Computed properties of Zr2TaNb5Se12 (P1)

Zr2TaNb5Se12 was built from ZrNb3O6 (R-3; itself a constructed crystal) by replacing 16.7% of the Nb by Ta in an ordered pattern, then replacing O by Se.

Method
Our DFT code relaxed the cell in HSE06, with our DFT code's soft PAW datasets, plane waves to 420 eV, Gaussian smearing of 0.02 eV. A copy was also relaxed with r2SCAN (our DFT code).

Computing times, on virtual CPUs of a shared AMD EPYC server
Method | k-points | One run
HSE06 (our DFT code) | 3×3×3 | 2.6 min on 6 CPUs
r2SCAN (our DFT code) | 3×3×3 | 2.8 min on 2 CPUs
SCAN+rVV10 (VASP) | 3×3×3 | not given
r2SCAN+rVV10 (VASP) | 3×3×3 | not given
DD-RSH-CAM (VASP) | 2×2×2 | not given
One run is the wall time to compute the 20-atom cell from scratch, at fixed geometry with those k-points, plus any analysis of its bands, orbitals and charges, which differs between methods. One run of DD-RSH-CAM (VASP) leaves out the run for its permittivity.

Structure
The crystal is triclinic (P1). Its primitive cell in POSCAR format:
Zr2TaNb5Se12
1.0
4.8326 2.7871 5.9351
-4.8288 2.7866 5.9319
0.0015 -5.5758 5.934
Se Zr Ta Nb
12 2 1 5
Direct
0.7071 0.8672 0.4225
0.2928 0.1328 0.577
0.4236 0.7069 0.8672
0.5764 0.2943 0.1327
0.8667 0.4234 0.7064
0.1353 0.5769 0.2913
0.9175 0.221 0.3547
0.0824 0.7795 0.6456
0.3549 0.917 0.2192
0.6452 0.0826 0.7796
0.2205 0.3547 0.9177
0.7783 0.6459 0.082
0.2492 0.2479 0.2496
0.7514 0.7513 0.7491
0.4695 0.5892 0.2381
0.5307 0.4093 0.7662
0.2344 0.4689 0.5908
0.7644 0.5312 0.4094
0.5905 0.2344 0.4695
0.4091 0.7657 0.5312

Properties
Band gap (eV): HSE06 gives 1.03, r2SCAN gives 0.67
Formation energy (eV/atom): HSE06 gives −1.028, r2SCAN gives −1.032
Volume per atom (Å³): HSE06 gives 23.97, r2SCAN gives 24.36

In HSE06 the gap is indirect. PBEsol in our DFT code disagrees on the band gap, giving 0.30 eV.

Stability
At 0 K, PBEsol in our DFT code finds no imaginary vibration at the zone centre.